Relaxed crystal structures

CdZn2S3 (Cc), relaxed in HSE06:
{"group": "Cc", "cell": {"a": 6.819, "b": 11.853, "c": 6.8, "beta": 109.14}, "sites": [["Cd", "4a", 0, 0.0868, 0], ["Zn", "4a", -0.0001, 0.417, 0.0019], ["Zn", "4a", 0.0012, 0.2543, 0.5028], ["S", "4a", 0.1067, 0.4183, 0.3694], ["S", "4a", 0.1343, 0.2615, 0.8711], ["S", "4a", 0.137, 0.0936, 0.3926]]}

In2HfS3 (P21/m), relaxed in HSE06:
{"group": "P2_1/m", "cell": {"a": 9.255, "b": 3.702, "c": 9.352, "beta": 102.03}, "sites": [["In", "2e", -0.0243, 0.25, 0.1774], ["In", "2e", 0.7531, 0.25, 0.5402], ["Hf", "2e", 0.4129, 0.25, 0.8243], ["S", "2e", 0.1602, 0.25, 0.667], ["S", "2e", 0.4995, 0.25, 0.3206], ["S", "2e", 0.6649, 0.25, 0.0129]]}

RbPt2S3 (R-3m), relaxed in HSE06:
{"group": "R-3m", "cell": {"a": 7.088, "c": 20.404}, "sites": [["Rb", "6c", 0, 0, 0.1931], ["Pt", "3a", 0, 0, 0], ["Pt", "9e", 0.5, 0, 0], ["S", "18h", 0.1634, 0.8366, 0.6099]]}

Tl2CS3 (C2/c), relaxed in HSE06:
{"group": "C2/c", "cell": {"a": 9.796, "b": 8.825, "c": 9.416, "beta": 116.19}, "sites": [["Tl", "8f", 0.1386, 0.2431, 0.1249], ["C", "4e", 0, 0.9138, 0.25], ["S", "4e", 0, 0.7195, 0.25], ["S", "8f", 0.1405, 0.0093, 0.4022]]}

Tl2CS3 (C2/c), relaxed in HSEsol:
{"group": "C2/c", "cell": {"a": 10.399, "b": 7.182, "c": 9.222, "beta": 118.16}, "sites": [["Tl", "8f", 0.1488, 0.2842, 0.1286], ["C", "4e", 0, 0.9299, 0.25], ["S", "4e", 0, 0.6921, 0.25], ["S", "8f", 0.1277, 0.049, 0.4149]]}
